Relaxed point defects in Sr3RhC3N3 (P63/m)

Each is one defect in a periodic cell, named by the atoms that it adds and removes. Nearby atoms may have rearranged, and its site needn't be the most stable one. Unless it was free, the lattice is the bulk crystal's, which may come from another functional.

N in place of one C atom (C17N19Rh6Sr18, charge +1), loosely relaxed in r2SCAN:
60
Lattice="8.8756 0 -5.4348 -4.4378 7.6865 -5.4348 4.4378 7.6865 5.4348" pbc="T T T"
C 3.718 4.298 -6.79
Sr 6.314 5.381 -6.782
N 3.36 5.476 -6.789
Sr 1.456 7.176 -6.799
N 6.894 7.854 -6.764
C 7.739 8.752 -6.78
N 3.104 9.703 -6.819
C 1.905 9.986 -6.811
Sr 5.523 10.515 -6.751
N 7.73 13.131 -6.814
Sr 6.93 2.266 -4.077
C 9.614 3.434 -4.072
Sr 3.329 4.822 -4.078
Rh -0.027 5.101 -4.051
Rh 8.758 5.135 -4.098
C -1.901 5.386 -4.066
N 6.926 5.431 -4.07
N -3.089 5.707 -4.066
N 5.745 5.734 -4.067
C 1.136 6.593 -4.087
N 1.969 7.501 -4.09
Sr -1.4 8.17 -4.072
Sr 7.42 8.231 -4.074
N 5.521 9.889 -4.07
Sr 2.52 9.998 -4.085
C 5.143 11.063 -4.063
Sr 7.814 12.538 -4.073
Rh 4.413 12.807 -4.081
C 5.59 14.286 -4.068
N 6.46 15.16 -4.076
C 3.291 1.062 -1.364
Rh 4.465 2.547 -1.388
Sr 1.074 2.794 -1.397
C 3.705 4.282 -1.361
Sr 6.32 5.358 -1.363
Sr 1.457 7.186 -1.396
N 6.923 7.83 -1.394
C 7.746 8.746 -1.367
N 3.093 9.634 -1.359
C 1.908 9.965 -1.357
Rh 0.032 10.235 -1.354
Sr 5.496 10.497 -1.361
C -0.721 11.975 -1.361
Sr 1.919 13.055 -1.357
N 2.422 0.189 -1.346
N 3.312 5.45 -1.341
Sr 10.313 7.184 -1.319
N 11.97 9.666 -1.336
C 10.778 9.981 -1.349
Rh 8.904 10.242 -1.349
N 5.775 5.66 1.344
N 5.507 9.864 1.347
C 5.137 11.04 1.348
N 1.203 2.307 1.368
Sr 3.392 4.786 1.361
C 6.973 5.372 1.353
C 1.146 6.551 1.363
N 1.963 7.454 1.367
Sr 7.419 8.169 1.353
Sr 2.504 10.001 1.361

N in place of one C atom (C17N19Rh6Sr18, charge -1, atomic moments summing to 1.2 μB), relaxed in r2SCAN:
60
Lattice="8.8756 0 -5.4348 -4.4378 7.6865 -5.4348 4.4378 7.6865 5.4348" pbc="T T T"
C 3.736 4.345 -6.795
N 3.351 5.516 -6.801
Sr 1.434 7.182 -6.797
N 6.978 7.814 -6.807
C 7.761 8.764 -6.788
N 3.08 9.697 -6.776
C 1.881 9.974 -6.784
Sr 5.511 10.505 -6.809
Sr 6.461 5.31 -6.651
N 9.98 2.155 -4.062
Sr 6.955 2.355 -4.078
C 9.506 3.301 -4.067
Sr 3.487 4.947 -4.073
N 6.695 4.89 -4.072
Rh 0.024 5.097 -4.073
Rh 8.892 5.071 -4.068
N -3.047 5.675 -4.064
N 5.883 5.907 -4.075
C 1.173 6.602 -4.071
C 9.882 6.645 -4.076
N 2.011 7.508 -4.076
Sr 7.325 8.081 -4.073
Sr -1.449 8.173 -4.069
N 5.484 9.864 -4.081
Sr 2.506 10.012 -4.076
C 5.138 11.046 -4.084
Sr 7.835 12.562 -4.076
Rh 4.419 12.8 -4.08
C 5.581 14.298 -4.085
N 6.431 15.188 -4.085
C -1.859 5.361 -4.047
Sr 6.44 5.32 -1.497
N 2.453 0.15 -1.356
C 3.279 1.065 -1.36
Rh 4.441 2.558 -1.352
C 3.731 4.319 -1.353
N 3.331 5.484 -1.359
Sr 10.299 7.191 -1.384
C 7.718 8.766 -1.364
N 3.086 9.69 -1.358
N 11.947 9.718 -1.366
C 1.891 9.995 -1.36
C 10.745 9.989 -1.368
Rh 0.019 10.283 -1.367
Rh 8.87 10.269 -1.363
Sr 5.502 10.535 -1.356
C -0.708 12.035 -1.372
Sr 1.953 13.031 -1.359
N -1.078 13.211 -1.361
Sr 1.07 2.832 -1.338
Sr 1.429 7.184 -1.335
N 6.915 7.831 -1.339
Sr 3.323 4.962 1.348
C 6.975 5.387 1.328
N 5.787 5.701 1.339
Sr 7.4 8.181 1.349
N 1.935 7.487 1.355
N 5.456 9.822 1.365
Sr 2.516 9.957 1.36
C 5.149 11.015 1.368
